Relaxed structures from a DFT study of self-trapped holes (a peroxide at charge +2) in amorphous Ga-Zn oxide (Ga:Zn = 2:1)

They can include metastable forms and reference structures, such as a clean host or a free molecule. Learned potentials proposed many of the starting structures, and made any amorphous part.

A periodic cell (Ga48O96Zn24, charge +2), relaxed in r2SCAN:
168
Lattice="12.7739 0 0 0 12.7739 0 0 0 12.7739" pbc="T T T"
Ga 11.517 9.291 0.027
O 5.357 9.925 0.029
Ga 8.964 1.622 0.096
O 7.066 4.871 0.343
Ga 3.623 5.527 0.385
O 2.821 11.566 0.414
Ga 4.663 11.658 0.36
Ga 9.083 11.468 0.626
Ga 4.225 8.492 0.737
Zn 3.714 2.657 0.802
O 12.653 0.705 1.111
O 10.759 7.916 1.052
O 0.073 9.981 1.119
Ga 1.956 10.036 1.087
Zn 1.698 0.128 1.325
O 9.796 0.27 1.315
Ga 11.439 6.259 1.298
Ga 7.066 8.991 1.271
O 7.928 2.41 1.484
O 7.705 10.691 1.546
O 12.356 3.43 1.559
O 0.875 4.157 1.63
Zn 8.342 5.903 1.709
O 2.996 1.374 1.806
Ga 6.618 3.744 1.798
O 10.09 5.092 1.907
O 5.342 12.352 1.894
O 5.579 8.238 2.106
O 3.346 5.581 2.189
O 8.204 7.779 2.165
Ga 11.304 0.676 2.325
O 5.074 2.988 2.34
O 3.069 8.95 2.284
O 10.384 10.2 2.499
Ga 9.814 8.491 2.596
O 12.611 6.404 2.683
O 1.365 11.415 2.707
Ga 12.311 10.629 2.825
Ga 11.032 3.822 2.885
Zn 4.474 1.044 3.011
O 6.977 5.201 2.966
Ga 8.555 1.687 3.105
O 10.389 2.128 3.108
Zn 2.988 7.215 3.242
Ga 6.558 11.82 3.164
Ga 1 4.872 3.414
Zn 4.077 4.253 3.523
O 8.182 12.701 3.54
Zn 6.268 7.062 3.565
Zn 4.561 9.456 3.649
O 11.541 12.182 3.598
Zn 9.66 11.466 3.877
O 2.27 3.619 3.979
O 6.279 10.238 4.004
O 10.305 7.457 4.079
O 12.714 9.253 4.087
Ga 12.197 7.432 4.183
O 12.123 4.255 4.303
O 1.673 6.352 4.342
Ga 2.143 11.892 4.274
O 7.683 2.549 4.431
O 5.568 0.253 4.453
O 4.484 7.499 4.592
O 2.851 0.768 4.698
Zn 7.2 4.375 4.764
O 3.45 10.678 4.754
O 7.395 7.636 5.014
O 5.223 4.412 5.122
Ga 2.029 2.369 5.262
Zn 7.093 0.994 5.442
Ga 9.021 6.944 5.407
Zn 7.41 9.555 5.351
O 9.161 10.391 5.375
O 0.816 11.633 5.564
O 8.775 5.12 5.67
O 0.308 1.875 5.801
Ga 0.265 9.851 5.82
Zn 4.345 0.348 6.046
O 12.503 7.172 5.989
Ga 12.049 3.529 6.092
Ga 1.227 6.099 6.098
O 10.328 2.697 6.395
Ga 4.31 7.199 6.382
Ga 12.731 0.203 6.486
Ga 4.921 3.294 6.516
O 0.959 4.37 6.525
Ga 3.318 10.32 6.529
O 10.943 12.603 6.641
O 8.262 0.114 6.689
O 3.193 2.686 6.697
O 1.766 9.326 6.72
Ga 10.214 10.887 6.777
O 5.714 1.599 6.874
O 11.651 9.794 6.942
O 9.513 7.79 6.967
O 2.647 6.692 7.097
Ga 9.672 1.157 7.195
Ga 9.405 4.245 7.203
O 4.232 8.912 7.256
O 11.235 4.779 7.446
O 6.913 9.705 7.432
O 3.447 11.936 7.382
Zn 11.399 7.852 7.516
O 5.639 6.863 7.714
O 5.903 3.911 7.936
Zn 2.141 3.666 8.003
Zn 7.555 11.628 7.999
Ga 8.488 8.826 8.051
O 8.427 2.626 8.225
Ga 1.99 8.183 8.172
O 0.488 12.668 8.259
Ga 5.688 8.643 8.406
O 9.244 10.505 8.357
Ga 6.573 2.046 8.532
O 8.41 5.325 8.48
Ga 6.561 5.485 8.527
O 0.217 8.139 8.75
O 0.53 2.912 8.772
Ga 2.21 12.072 8.795
O 10.268 0.929 9.05
Ga 12.138 4.276 8.997
O 6.931 0.248 9.188
O 7.739 7.872 9.438
O 3.092 4.509 9.47
O 10.618 7.246 9.455
O 2.043 10.349 9.481
Ga 11.818 12.766 9.518
O 2.746 7.567 9.73
Ga 9.489 2.435 9.782
Ga 9.018 6.513 9.792
Zn 0.162 9.903 9.837
O 2.681 0.699 9.869
O 0.349 5.612 9.935
O 11.442 11.042 9.871
O 10.715 3.761 10.031
O 5.559 2.338 10.077
O 5.124 9.169 10.051
Zn 1.234 1.916 10.241
Ga 2.229 5.901 10.23
Ga 12.242 7.22 10.259
Zn 4.418 0.892 10.433
O 6.29 5.253 10.438
Zn 9.648 10.62 10.413
Zn 4.624 3.945 10.452
O 7.633 10.694 10.629
Zn 3.186 9.231 10.713
Ga 7.037 12.442 10.922
O 12.553 0.764 10.968
O 8.287 2.62 11.215
Ga 6.469 9.438 11.257
Ga 7.602 4.302 11.417
O 8.981 5.553 11.376
O 12.45 8.632 11.378
O 5.335 12.513 11.633
O 0.825 2.957 11.894
Zn 10.511 4.38 11.881
Zn 6.372 6.548 12.046
O 8.379 0.026 12.106
O 2.089 5.751 12.099
O 7.295 8.198 12.327
O 10.094 10.363 12.329
O 4.252 3.956 12.413
O 11.94 5.597 12.435
Ga 12.252 1.791 12.463
Ga 0.734 4.625 12.539
O 2.688 8.942 12.517
O 10.56 2.536 12.593
O 4.599 6.931 12.565

A periodic cell (Ga48O96Zn24, charge +2), relaxed in HSE06:
168
Lattice="12.7739 0 0 0 12.7739 0 0 0 12.7739" pbc="T T T"
Ga 11.523 9.29 0.041
O 5.353 9.93 0.021
Ga 8.966 1.624 0.089
O 7.072 4.866 0.333
Ga 3.626 5.527 0.378
O 2.83 11.555 0.433
Ga 4.666 11.658 0.363
Ga 9.073 11.472 0.604
Ga 4.235 8.495 0.733
Zn 3.727 2.655 0.802
O 12.645 0.693 1.104
O 10.782 7.907 1.061
O 0.086 9.976 1.127
Ga 1.965 10.024 1.086
Zn 1.696 0.121 1.338
O 9.79 0.264 1.303
Ga 11.455 6.252 1.324
Ga 7.078 8.98 1.258
O 7.931 2.407 1.477
O 7.722 10.671 1.525
O 12.381 3.396 1.609
O 0.835 4.162 1.65
Zn 8.356 5.887 1.712
O 3.006 1.361 1.793
Ga 6.625 3.742 1.786
O 10.109 5.09 1.936
O 5.361 12.348 1.887
O 8.219 7.768 2.14
O 5.592 8.24 2.094
O 3.376 5.576 2.179
Ga 11.298 0.662 2.313
O 5.085 2.985 2.324
O 3.079 8.941 2.28
O 10.404 10.177 2.513
Ga 9.818 8.48 2.587
O 12.612 6.407 2.716
O 1.365 11.414 2.723
Ga 12.32 10.622 2.831
Ga 11.034 3.803 2.894
Zn 4.487 1.039 2.994
O 6.984 5.191 2.954
Ga 8.557 1.672 3.09
O 10.385 2.114 3.094
Zn 2.998 7.198 3.235
Ga 6.547 11.826 3.179
Ga 0.99 4.852 3.438
Zn 4.072 4.238 3.517
O 8.179 12.691 3.521
Zn 6.268 7.063 3.554
O 11.537 12.174 3.583
Zn 4.551 9.455 3.659
Zn 9.658 11.452 3.863
O 2.263 3.594 3.974
O 6.27 10.241 3.999
O 10.298 7.461 4.081
O 12.723 9.254 4.099
Ga 12.179 7.447 4.192
O 12.117 4.24 4.313
O 1.706 6.312 4.342
Ga 2.138 11.891 4.287
O 7.7 2.537 4.418
O 5.566 0.253 4.453
O 4.486 7.501 4.594
O 2.844 0.762 4.713
Zn 7.208 4.358 4.748
O 3.438 10.677 4.772
O 7.402 7.64 4.994
O 5.231 4.383 5.108
Ga 2.029 2.363 5.27
Zn 7.406 9.556 5.343
Zn 7.089 1.004 5.441
Ga 9.014 6.942 5.404
O 9.148 10.412 5.382
O 0.807 11.64 5.57
O 8.77 5.123 5.674
O 0.311 1.879 5.823
Ga 0.271 9.861 5.826
O 12.517 7.173 5.982
Zn 4.34 0.355 6.051
Ga 12.051 3.531 6.103
Ga 1.234 6.098 6.087
O 10.33 2.702 6.411
Ga 4.307 7.223 6.383
Ga 12.726 0.206 6.494
Ga 4.922 3.298 6.516
O 0.954 4.381 6.531
Ga 3.317 10.329 6.547
O 8.259 0.132 6.697
O 3.193 2.704 6.693
O 1.763 9.35 6.749
O 10.941 12.605 6.651
Ga 10.209 10.892 6.775
O 5.711 1.607 6.873
O 11.639 9.795 6.916
O 9.505 7.794 6.956
O 2.642 6.716 7.084
Ga 9.674 1.162 7.199
Ga 9.408 4.252 7.201
O 4.247 8.925 7.248
O 6.916 9.704 7.432
O 3.442 11.941 7.395
O 11.236 4.774 7.452
Zn 11.392 7.862 7.498
O 5.635 6.867 7.709
O 5.9 3.92 7.93
Zn 2.144 3.678 8.005
Ga 8.488 8.829 8.043
Zn 7.559 11.634 7.998
O 8.42 2.629 8.231
Ga 1.964 8.174 8.17
O 0.484 12.68 8.263
Ga 5.696 8.643 8.402
O 9.243 10.502 8.353
Ga 6.572 2.046 8.528
O 8.406 5.327 8.47
Ga 6.56 5.488 8.518
O 0.2 8.159 8.745
O 0.542 2.938 8.794
Ga 2.204 12.086 8.805
O 10.269 0.942 9.048
Ga 12.138 4.286 9.003
O 6.915 0.245 9.191
O 10.604 7.257 9.449
O 7.736 7.867 9.417
Ga 11.813 0.001 9.516
O 3.087 4.538 9.472
O 2.035 10.38 9.509
O 2.713 7.574 9.729
Ga 9.486 2.443 9.778
Ga 9.011 6.513 9.781
O 2.683 0.707 9.873
O 0.331 5.635 9.941
Zn 0.164 9.919 9.861
O 11.438 11.056 9.867
O 10.714 3.762 10.024
O 5.13 9.164 10.044
O 5.547 2.341 10.057
Ga 2.21 5.909 10.243
Ga 12.227 7.243 10.24
Zn 1.231 1.919 10.253
Zn 4.429 0.88 10.421
Zn 4.622 3.952 10.442
O 6.299 5.251 10.428
Zn 9.654 10.614 10.418
O 7.632 10.695 10.641
Zn 3.184 9.235 10.705
Ga 7.035 12.44 10.921
O 12.546 0.771 10.962
O 8.292 2.629 11.212
Ga 6.459 9.446 11.258
Ga 7.606 4.306 11.409
O 8.982 5.551 11.359
O 12.434 8.634 11.379
O 5.338 12.515 11.639
O 0.822 2.95 11.918
Zn 10.516 4.379 11.871
Zn 6.363 6.543 12.039
O 8.377 0.033 12.097
O 2.082 5.739 12.108
O 7.279 8.197 12.313
O 10.107 10.365 12.336
O 4.239 3.958 12.403
Ga 12.247 1.781 12.463
O 11.94 5.567 12.473
O 2.699 8.942 12.517
O 10.561 2.529 12.582
Ga 0.736 4.615 12.56
O 4.596 6.932 12.566

A periodic cell (Ga48O96Zn24, charge +1, net moment 1 μB), relaxed in r2SCAN:
168
Lattice="12.7739 0 0 0 12.7739 0 0 0 12.7739" pbc="T T T"
Ga 8.964 1.67 0.105
Ga 0.847 4.566 0.105
O 7.062 4.915 0.334
Ga 4.694 11.719 0.369
Ga 3.575 5.589 0.547
O 2.82 11.626 0.479
Ga 9.077 11.493 0.558
Ga 4.232 8.575 0.737
Zn 3.428 2.942 1.014
O 10.804 7.898 1.007
O 0.038 10.039 1.09
O 9.829 0.273 1.246
O 12.659 0.868 1.219
Ga 7.101 9.01 1.25
Ga 1.913 10.062 1.167
Ga 11.518 6.23 1.272
Zn 1.624 0.129 1.367
O 7.861 2.425 1.475
O 2.2 4.539 1.459
O 7.719 10.716 1.493
O 3.02 1.292 1.705
Ga 6.49 3.764 1.731
Zn 8.352 5.869 1.703
O 12.592 3.922 1.772
O 10.109 5.13 1.877
O 5.331 12.384 1.926
O 8.218 7.762 2.075
O 5.581 8.408 2.11
O 3.019 8.933 2.256
Ga 11.248 0.693 2.353
O 4.987 2.988 2.406
O 4.241 5.914 2.355
Ga 9.824 8.444 2.526
O 10.362 10.169 2.496
O 12.718 6.499 2.623
O 1.344 11.407 2.713
Ga 11.076 3.851 2.832
Ga 12.248 10.61 2.823
O 7.014 5.121 2.948
Zn 4.483 1.101 3.028
Ga 8.51 1.763 3.116
O 10.354 2.172 3.071
Ga 1.034 4.638 3.085
Zn 3.022 7.202 3.244
Ga 6.545 11.881 3.208
Zn 6.035 6.894 3.404
O 8.189 12.745 3.497
Zn 4.032 4.37 3.591
O 11.499 12.171 3.591
Zn 4.607 9.462 3.682
O 2.291 3.407 3.843
Zn 9.599 11.441 3.842
O 10.285 7.427 4.035
Ga 12.162 7.402 4.118
O 12.704 9.238 4.057
O 6.288 10.315 4.054
O 1.884 5.994 4.165
O 12.071 4.279 4.334
Ga 2.139 11.865 4.295
O 5.564 0.293 4.478
O 7.667 2.546 4.498
O 4.465 7.604 4.625
O 2.846 0.741 4.683
Zn 7.166 4.377 4.766
O 3.433 10.643 4.769
O 7.329 7.553 4.851
O 5.195 4.465 5.187
Ga 2.002 2.359 5.282
Ga 8.955 6.906 5.325
Zn 7.41 9.448 5.285
O 9.129 10.37 5.351
Zn 7.091 0.994 5.494
O 0.795 11.598 5.561
O 8.75 5.096 5.672
O 0.278 1.823 5.771
Ga 0.267 9.805 5.797
Ga 1.287 5.935 5.882
O 12.623 7.115 5.878
Ga 12.025 3.508 6.04
Zn 4.322 0.362 6.064
O 10.319 2.669 6.427
Ga 4.328 7.182 6.378
Ga 12.715 0.171 6.488
Ga 4.919 3.29 6.538
O 0.998 4.255 6.476
Ga 3.308 10.295 6.557
O 8.266 0.08 6.7
O 3.2 2.645 6.699
O 1.757 9.3 6.725
Ga 10.201 10.851 6.744
O 10.931 12.566 6.661
O 5.705 1.593 6.901
O 9.498 7.744 6.886
O 11.616 9.719 6.87
O 2.637 6.612 6.971
Ga 9.666 1.131 7.225
Ga 9.41 4.239 7.194
O 4.22 8.883 7.275
O 11.248 4.776 7.415
Zn 11.407 7.758 7.426
O 6.918 9.665 7.4
O 3.428 11.932 7.382
O 5.652 6.843 7.707
O 5.93 3.9 7.937
Zn 2.168 3.649 8.029
Ga 8.5 8.782 8.001
Zn 7.539 11.592 7.997
Ga 1.935 8.02 8.07
O 8.423 2.602 8.242
O 9.243 10.463 8.333
O 0.486 12.687 8.262
Ga 5.699 8.622 8.396
O 8.419 5.298 8.492
Ga 6.565 5.472 8.548
Ga 6.565 2.061 8.558
O 0.188 8.139 8.685
O 0.557 2.902 8.805
Ga 2.211 12.118 8.814
Ga 12.155 4.269 8.964
O 10.271 0.928 9.076
O 6.904 0.24 9.171
O 10.619 7.245 9.406
O 7.749 7.858 9.403
Ga 11.835 0.009 9.535
O 3.124 4.49 9.496
O 2.023 10.432 9.53
O 2.71 7.539 9.661
Ga 9.495 2.452 9.789
O 0.361 5.639 9.796
Ga 9.029 6.512 9.786
Zn 0.164 9.898 9.766
O 11.447 11.052 9.841
O 2.682 0.757 9.875
O 10.749 3.748 10.025
O 5.115 9.164 10.027
O 5.577 2.38 10.112
Ga 12.249 7.205 10.221
Zn 1.253 1.983 10.327
Ga 2.212 5.866 10.268
Zn 9.651 10.606 10.368
Zn 4.41 0.96 10.457
O 6.306 5.279 10.45
Zn 4.612 3.969 10.605
Zn 3.158 9.206 10.619
O 7.622 10.71 10.622
Ga 7.031 12.464 10.91
O 12.558 0.774 11.002
O 8.314 2.661 11.234
Ga 6.438 9.464 11.247
O 12.455 8.636 11.324
Ga 7.64 4.355 11.427
O 9.042 5.567 11.372
O 5.337 12.571 11.642
Zn 10.614 4.43 11.864
O 0.872 2.945 12.024
O 8.382 0.073 12.074
O 2.074 5.784 12.075
Zn 6.244 6.545 12.089
O 7.219 8.194 12.305
O 10.092 10.358 12.288
O 12.063 5.595 12.41
Ga 12.241 1.817 12.474
O 4.36 4.043 12.542
O 4.475 7.025 12.543
O 2.709 9.167 12.478
O 10.583 2.603 12.661
Ga 11.521 9.279 12.753
O 5.334 10.002 12.758

A periodic cell (Ga48O96Zn24, charge +1, net moment 1 μB), relaxed in HSE06:
168
Lattice="12.7739 0 0 0 12.7739 0 0 0 12.7739" pbc="T T T"
Ga 8.96 1.674 0.098
Ga 0.85 4.562 0.1
O 7.075 4.908 0.324
Ga 4.679 11.714 0.371
Ga 3.585 5.577 0.523
Ga 9.07 11.498 0.547
O 2.826 11.67 0.52
Ga 4.227 8.547 0.721
O 10.856 7.899 1.027
Zn 3.416 2.987 1.073
O 0.068 10.068 1.082
Ga 1.952 10.056 1.097
O 9.821 0.276 1.236
O 12.64 0.893 1.224
Ga 7.102 9.005 1.242
Ga 11.545 6.221 1.298
Zn 1.56 0.076 1.383
O 7.856 2.42 1.467
O 2.19 4.544 1.457
O 7.709 10.719 1.475
Ga 6.497 3.769 1.72
Zn 8.363 5.869 1.708
O 12.59 3.931 1.779
O 2.92 1.349 1.879
O 10.124 5.142 1.903
O 5.322 12.438 1.913
O 8.244 7.77 2.043
O 5.588 8.383 2.082
Ga 11.232 0.69 2.349
O 4.23 5.9 2.336
O 3.036 8.948 2.263
O 4.999 2.983 2.397
Ga 9.841 8.443 2.514
O 10.384 10.16 2.497
O 12.731 6.493 2.66
Ga 11.079 3.845 2.837
Ga 12.275 10.613 2.826
O 1.334 11.415 2.758
O 7.015 5.121 2.934
Zn 4.578 1.141 3.083
Ga 8.507 1.749 3.1
O 10.344 2.173 3.056
Ga 1.034 4.618 3.088
Zn 3.021 7.195 3.226
Ga 6.544 11.871 3.18
Zn 6.033 6.903 3.397
O 8.185 12.734 3.471
Zn 4.023 4.387 3.601
O 11.493 12.17 3.577
Zn 4.574 9.463 3.669
O 2.288 3.341 3.799
Zn 9.605 11.43 3.832
O 10.284 7.436 4.033
O 6.273 10.301 4.002
Ga 12.153 7.419 4.126
O 12.705 9.243 4.07
O 1.934 5.932 4.164
O 12.082 4.249 4.334
Ga 2.142 11.871 4.323
O 5.586 0.257 4.5
O 7.665 2.528 4.479
O 4.458 7.597 4.622
O 2.856 0.738 4.727
Zn 7.178 4.362 4.745
O 7.338 7.563 4.831
O 3.432 10.654 4.799
O 5.208 4.434 5.172
Ga 2.006 2.359 5.293
Ga 8.951 6.909 5.315
Zn 7.392 9.461 5.264
O 9.11 10.391 5.354
Zn 7.103 0.989 5.499
O 0.794 11.607 5.585
O 8.753 5.101 5.662
O 0.286 1.821 5.796
Ga 0.27 9.819 5.803
Ga 1.294 5.926 5.864
O 12.634 7.101 5.868
Ga 12.032 3.5 6.044
Zn 4.325 0.355 6.09
O 10.318 2.67 6.431
Ga 4.319 7.201 6.378
Ga 12.714 0.173 6.51
Ga 4.93 3.291 6.539
O 1.007 4.248 6.461
Ga 3.303 10.299 6.579
O 8.273 0.088 6.717
O 3.207 2.673 6.693
O 1.751 9.312 6.743
Ga 10.19 10.856 6.742
O 10.932 12.565 6.675
O 11.6 9.72 6.841
O 5.708 1.595 6.901
O 9.49 7.747 6.871
O 2.627 6.628 6.954
Ga 9.671 1.135 7.235
Ga 9.419 4.244 7.179
O 4.228 8.89 7.27
O 11.258 4.758 7.413
Zn 11.401 7.769 7.41
O 6.913 9.662 7.397
O 3.427 11.926 7.412
O 5.644 6.843 7.701
O 5.941 3.903 7.927
Zn 2.175 3.661 8.03
Ga 8.492 8.78 7.985
Zn 7.541 11.591 8.004
Ga 1.912 8.013 8.063
O 8.423 2.599 8.247
O 9.239 10.452 8.329
O 0.482 12.697 8.28
Ga 5.699 8.618 8.397
O 8.422 5.294 8.471
Ga 6.568 5.475 8.535
Ga 6.57 2.059 8.555
O 0.173 8.155 8.677
O 0.571 2.928 8.824
Ga 2.204 12.12 8.836
Ga 12.158 4.279 8.97
O 10.279 0.946 9.078
O 6.89 0.235 9.177
O 10.613 7.24 9.39
O 7.748 7.84 9.373
Ga 11.826 0.013 9.543
O 3.13 4.513 9.491
O 2.688 7.542 9.647
O 2.011 10.448 9.56
Ga 9.496 2.464 9.785
O 0.351 5.659 9.8
Ga 9.027 6.505 9.763
Zn 0.159 9.91 9.785
O 11.435 11.062 9.844
O 2.682 0.755 9.891
O 10.752 3.754 10.022
O 5.117 9.161 10.023
O 5.564 2.378 10.089
Ga 12.239 7.226 10.199
Zn 1.245 1.976 10.335
Ga 2.206 5.874 10.265
Zn 4.421 0.944 10.449
O 6.32 5.272 10.436
Zn 9.648 10.594 10.379
Zn 4.614 3.971 10.598
Zn 3.142 9.197 10.637
O 7.616 10.714 10.631
Ga 7.028 12.465 10.914
O 12.544 0.78 11.008
O 8.317 2.666 11.226
O 9.04 5.567 11.349
O 12.428 8.641 11.318
Ga 6.416 9.484 11.254
Ga 7.644 4.355 11.417
O 5.34 12.571 11.653
Zn 10.617 4.442 11.857
O 0.871 2.934 12.041
O 8.379 0.078 12.07
O 2.084 5.758 12.065
Zn 6.269 6.551 12.071
O 7.214 8.215 12.291
O 10.098 10.357 12.303
O 12.069 5.584 12.435
Ga 12.228 1.823 12.473
O 4.353 4.012 12.54
O 4.503 6.995 12.536
O 2.706 9.077 12.489
O 10.574 2.606 12.65
Ga 11.538 9.291 12.77
O 5.32 10.006 12.763
